Relaxed point defects in Er8Cu3Os5 (P4/mmm)

Each is one defect in a periodic cell, named by the atoms that it adds and removes. Nearby atoms may have rearranged, and its site needn't be the most stable one. Unless it was free, the lattice is the bulk crystal's, which may come from another functional.

One Os vacancy (Cu9Er24Os14), relaxed in r2SCAN:
47
Lattice="-6.7245 6.7245 0 0 -6.7245 6.7648 13.449 -6.7245 13.5296" pbc="T T T"
Er -1.721 1.685 1.646
Er -5.038 5.03 1.667
Cu -0.011 -0.066 3.371
Os -3.344 0.019 3.382
Cu -3.441 3.365 3.369
Er -1.702 -1.698 5.08
Er 1.683 -1.7 5.075
Er -5.032 1.698 5.081
Er -1.718 1.686 5.12
Cu 0 -6.71 6.762
Os -3.355 -3.357 6.773
Os -0.002 -3.363 6.765
Os 3.362 -3.362 6.765
Os -3.348 0.016 6.773
Cu 0 0 6.765
Os 3.348 -0.016 6.757
Er 1.729 -5.041 8.413
Er -1.723 -1.677 8.416
Er 1.718 -1.686 8.41
Er 5.032 -1.698 8.449
Er 1.702 1.698 8.45
Er 5.041 -5.024 8.454
Os 3.362 -6.725 10.147
Os 3.344 -0.019 10.147
Cu 6.735 -6.658 10.159
Cu 3.441 -3.365 10.161
Os 6.721 -3.367 10.173
Er 4.995 -8.408 11.881
Er 1.723 -5.048 11.878
Er 5.038 -5.03 11.863
Er 8.428 -5.023 11.859
Er 1.721 -1.685 11.884
Er 5.035 -1.692 11.857
Cu 6.725 -6.739 13.532
Os 10.087 -6.725 13.53
Os 0.002 -3.362 13.529
Os 3.355 -3.368 13.521
Os 6.725 -3.362 13.53
Er 8.429 -8.423 15.216
Er 11.746 -8.426 15.2
Er 5.02 -5.032 15.206
Er 8.414 -5.032 15.202
Cu 10.087 -10.087 16.912
Cu 6.725 -6.725 16.912
Os 6.728 -3.357 16.886
Er 11.745 -11.75 18.608
Er 8.429 -8.417 18.618
